Li4CaP2 (R-3m)

This crystal was derived from Li4CaSb2 (R-3m; itself a constructed crystal) by replacing Sb by P.

PBEsol: plane-wave DFT (VASP), gave the structure
HSE06: hybrid DFT (VASP), at the PBEsol geometry

Computing times, on virtual CPUs of a shared Intel Xeon server
Method | k-points | One run
PBEsol (VASP) | 6×6×6 | 36 s on 1 CPU
r2SCAN (VASP) | 6×6×6 | 1.8 min on 1 CPU
HSE06 (VASP) | 4×4×4 | 2.3 min on 4 CPUs
r2SCANh (VASP) | 4×4×4 | 4.2 min on 4 CPUs
One run is the wall time to compute the 7-atom cell from scratch, at fixed geometry with those k-points, plus any analysis of its bands, orbitals and charges, which differs between methods.

The formation energy's elemental references include orthorhombic P. For the thermal conductivity, force constants were fitted to randomly displaced supercells, with k-meshes of their own, for the phonons' Boltzmann equation with three-phonon, four-phonon and isotope scattering. The crystal is perfect, ordered and at its 0 K volume, and conduction and scattering by electrons are left out. With r2SCAN or PBEsol, half of about 90 measured crystals came within a fifth and nine in ten within a factor of 2, not counting the softest and most anharmonic, for which no value is given. Heat that tunnels between modes is added, by Wigner's formula. Where no program gave Born charges under r2SCAN, PBEsol's were used, which in eleven tests changed a value by up to 4%. A learned potential lacks long-range dipole forces, and is typically 10 to 25% from DFT.

The crystal is trigonal (R-3m). Its primitive cell in POSCAR format:
Li4CaP2
1.0
-4.1926 0 0
2.0963 -3.6309 0
2.0963 1.2103 7.4357
Li Ca P
4 1 2
Direct
0.2738 0.1369 0.4107
0.7262 0.8631 0.5893
0.8485 0.4242 0.2727
0.1515 0.5758 0.7273
0 0 0
0.5007 0.2504 0.7511
0.4993 0.7496 0.2489

Property | Method and value
Band gap (eV) | PBEsol gives 0.97, HSE06 gives 1.74
Formation energy (eV/atom) | PBEsol gives −0.853
Volume per atom (Å³) | PBEsol gives 16.17
Mean lattice thermal conductivity at 300 K (W/(m K)) | PBEsol gives 3.53

In PBEsol the gap is indirect; the valence edge is mainly P p; the conduction edge is mainly Ca d and Li p. The machine-learned potential PET-OMat-S+D3(BJ) disagrees on the mean lattice thermal conductivity at 300 K, giving 4.53 W/(m K).

At 0 K, PBEsol finds no imaginary vibration at the zone centre.